Relaxed structures: ErSi on GaP(110)

The contact is strained to fit the semiconductor's face, in one or more orientations, and the learned potential PET-MAD chose the terminations. DFT then relaxed each cell, with the semiconductor's middle held.

A periodic cell with two interfaces (Er25Ga33P40Si16), relaxed in r2SCAN:
114
Lattice="0 5.45 0 -11.5612 0 0 0.8637 -0.1868 38.1274" pbc="T T T"
Ga -9.634 2.725 0
Ga -5.781 2.725 0
Ga -1.927 2.725 0
P -7.707 4.088 0
P -3.854 4.088 0
P 0 4.088 0
Ga -7.708 0 1.927
Ga -3.854 0 1.927
Ga 0 0 1.927
P -9.634 1.363 1.927
P -5.781 1.363 1.927
P -1.927 1.363 1.927
Ga -9.634 2.725 3.854
Ga -5.781 2.725 3.854
Ga -1.927 2.725 3.854
P -7.707 4.088 3.854
P -3.854 4.088 3.854
P 0 4.088 3.854
P -1.943 1.296 5.738
Ga -7.737 0.022 5.794
Ga 0.03 0 5.768
P -9.648 1.394 5.791
P -5.785 1.373 5.822
Ga -3.885 5.392 5.85
Ga -1.798 2.686 7.565
P -7.8 4.111 7.726
P 0.009 4.207 7.725
Ga -9.701 2.724 7.762
Ga -5.852 2.754 7.766
P -3.825 4.072 7.85
Ga -8.161 -0.01 9.677
P -6.318 1.508 9.697
P -1.202 1.779 9.769
Er -1.754 4.574 9.834
Ga -10.305 1.5 9.911
Ga -4.629 -0.005 10.176
P -9.721 2.071 12.316
Er -6.712 2.035 12.397
P -6.78 4.731 12.426
Er -9.635 4.791 12.443
Er -1.103 1.952 12.484
P -1.042 4.67 12.499
P -3.915 1.98 12.571
Er -3.92 4.687 12.857
Er -9.726 2.029 15.093
Er -3.939 1.992 15.246
Er -6.84 4.729 15.159
Er -1.035 4.731 15.208
Si -6.844 2.008 15.842
Si -9.713 4.758 15.753
Si -1.037 2.004 15.872
Si -3.932 4.721 15.863
Si -8.286 0.66 17.394
Si -11.164 3.367 17.437
Si -2.488 0.625 17.493
Si -5.401 3.371 17.451
Er -5.397 0.643 18.141
Er 0.403 0.649 18.143
Er -8.29 3.383 18.105
Er -2.487 3.353 18.176
Er -2.485 0.618 20.434
Er -8.304 0.662 20.366
Er -5.372 3.364 20.385
Er 0.385 3.381 20.415
Si -8.299 3.397 21.028
Si -5.371 0.629 21.069
Si 0.381 0.658 21.12
Si -2.487 3.339 21.14
Si -6.841 4.742 22.648
Si -9.747 2.017 22.699
Si -3.934 1.986 22.702
Si -1.057 4.697 22.824
Er -6.851 2.022 23.213
Er -1.056 1.966 23.431
Er -9.744 4.742 23.357
Er -3.93 4.716 23.374
P -6.83 2.114 25.799
Er -6.834 4.818 25.756
Er -1.053 4.776 25.831
Er -9.573 2.048 25.988
Er -4.101 2.044 26.014
P -9.802 4.731 26.098
P -3.882 4.743 26.102
P -1.076 2.083 26.288
P -1.055 1.003 28.25
P -8.702 1.326 28.519
P -4.98 1.326 28.538
Ga -6.84 5.198 28.543
Ga -10.454 5.287 28.462
Ga -3.227 5.292 28.47
Ga -1.061 2.497 30.311
P -10.704 3.872 30.339
P -2.978 3.875 30.341
Ga -8.739 2.56 30.468
Ga -4.947 2.567 30.477
P -6.844 3.94 30.52
P -1.062 1.181 32.29
Ga -10.712 5.245 32.313
Ga -2.973 5.248 32.315
Ga -6.845 -0.151 32.392
P -8.791 1.173 32.362
P -4.896 1.172 32.365
Ga -8.771 2.538 34.274
Ga -4.917 2.538 34.274
Ga -1.063 2.538 34.274
P -10.698 3.901 34.274
P -6.844 3.901 34.274
P -2.99 3.901 34.274
P -8.771 1.176 36.2
P -4.917 1.176 36.2
P -1.063 1.176 36.2
Ga -10.698 5.263 36.2
Ga -6.844 5.263 36.2
Ga -2.99 5.263 36.2

A periodic cell with two interfaces (Er18Ga22P26Si12), relaxed in r2SCAN:
78
Lattice="3.8537 5.45 0 -3.8537 5.45 0 1.8828 1.8783 37.7648" pbc="T T T"
Ga -1.927 2.725 0
Ga 1.927 2.725 0
P 0 4.088 0
P 0 9.537 0
Ga 0 5.45 1.927
Ga 3.854 5.45 1.927
P -1.927 6.812 1.927
P 1.927 6.812 1.927
Ga 1.927 2.725 3.854
P 0 4.088 3.854
Ga 1.927 8.175 3.854
P 0 9.537 3.854
Ga 3.848 5.416 5.808
Ga 0.006 5.464 5.777
P -1.952 6.793 5.788
P 1.944 6.801 5.777
Ga 1.893 2.653 7.735
P 0.004 4.189 7.732
Ga 1.991 8.116 7.734
P -0.04 9.484 7.719
Ga -0.931 5.41 9.683
Er 1.959 4.69 9.947
Ga 1.036 9.502 9.947
P -2 7.425 10.032
P 1.94 7.355 10.019
P -0.037 4.663 11.765
P -0.024 10.152 11.872
Er -0.019 1.954 12.124
Er -0.031 7.389 12.108
Er -1.931 4.732 13.717
Er 1.881 4.737 13.717
Si -1.952 7.519 14.579
Si 1.897 7.524 14.577
Si 3.827 6.139 15.301
Si -0.023 6.154 15.306
Er -0.024 3.458 16.415
Er -0.025 8.917 16.425
Er -1.955 6.29 17.509
Er 1.903 6.285 17.503
Si 1.897 3.626 18.633
Si 1.907 9.079 18.624
Si -0.016 7.638 19.23
Si 3.821 7.638 19.232
Er -0.024 4.98 20.348
Er -0.025 10.43 20.345
Er 1.902 2.35 21.423
Er 1.903 7.807 21.438
Si 1.904 5.123 22.525
Si 1.899 10.56 22.53
Si -0.018 3.75 23.244
Si -0.037 9.194 23.249
Er -0.049 6.531 24.098
Er 3.857 6.531 24.1
Er 1.91 3.847 25.693
Er 1.896 9.318 25.675
P 1.904 6.607 25.922
P -1.937 6.563 26.048
P -0.063 3.786 27.774
Ga 0.835 5.934 27.834
P 0.024 9.308 27.757
Er 3.765 6.578 27.85
Ga -1.046 7.297 28.122
Ga -0.11 4.545 30.049
Ga -0.017 9.979 30.048
P 1.874 11.513 30.049
P 1.918 5.911 30.061
Ga -1.979 7.343 31.996
Ga 1.887 7.293 31.964
P -0.02 8.667 31.986
P 3.791 8.676 31.997
Ga -0.044 4.603 33.911
P 1.883 5.966 33.911
Ga -0.044 10.053 33.911
P 1.883 11.416 33.911
Ga -1.971 7.328 35.838
Ga 1.883 7.328 35.838
P -0.044 8.691 35.838
P 3.81 8.691 35.838
